Relaxed surfaces of La3O3Se3Bi (R-3m)

Miller indices refer to the conventional cell with roughly a = 4.1 Å, c = 94.2 Å. A slab's termination, or an adsorbate's site, needn't be the most stable one. Unless it was free, the lattice is the bulk crystal's, which may come from another functional.

A (0001) slab (2 Bi, 6 La, 6 O and 6 Se atoms), relaxed in r2SCAN+rVV10:
20
Lattice="4.0897 0 0 -2.0448 3.5418 0 0 0 44.1275" pbc="T T F"
Se 0 0 7.832
Bi 2.045 1.181 9.393
Se 0 2.361 11.371
La 0 0 13.424
O 2.045 1.181 14.049
O 0 0 15.82
La 2.045 1.181 16.446
Se 0 2.361 18.499
La 0 0 20.553
O 2.045 1.181 21.179
O 0 0 22.949
La 2.045 1.181 23.575
Se 0 2.361 25.628
La 0 0 27.682
O 2.045 1.181 28.307
O 0 0 30.078
La 2.045 1.181 30.703
Se 0 2.361 32.756
Bi 0 0 34.734
Se 2.045 1.181 36.295
